Relaxed crystal structures

Ti3SiN (Cmcm), relaxed in r2SCAN:
{"group": "Cmcm", "cell": {"a": 3.123, "b": 10.369, "c": 8.037}, "sites": [["Ti", "4c", 0, 0.0503, 0.25], ["Ti", "8f", 0, 0.37, 0.0483], ["Si", "4c", 0, 0.7458, 0.25], ["N", "4a", 0, 0, 0]]}

Ti4NbTe8 (C2/m), relaxed in r2SCAN:
{"group": "C2/m", "cell": {"a": 12.856, "b": 7.942, "c": 9.26, "beta": 132.82}, "sites": [["Ti", "4g", 0, 0.2865, 0], ["Ti", "4i", 0.2525, 0, 0.5174], ["Nb", "2c", 0, 0, 0.5], ["Te", "4i", 0.0312, 0, 0.836], ["Te", "4i", 0.4521, 0, 0.1784], ["Te", "8j", 0.2089, 0.2548, 0.6728]]}

Ti5Nb3 (Pmm2), relaxed in r2SCAN:
{"group": "Pmm2", "cell": {"a": 3.283, "b": 6.551, "c": 6.576}, "sites": [["Ti", "1a", 0, 0, 0], ["Ti", "1a", 0, 0, 0.4697], ["Ti", "1b", 0, 0.5, 0.4835], ["Ti", "2h", 0.5, 0.2474, 0.7394], ["Nb", "1b", 0, 0.5, 0.9874], ["Nb", "2h", 0.5, 0.2557, 0.2321]]}
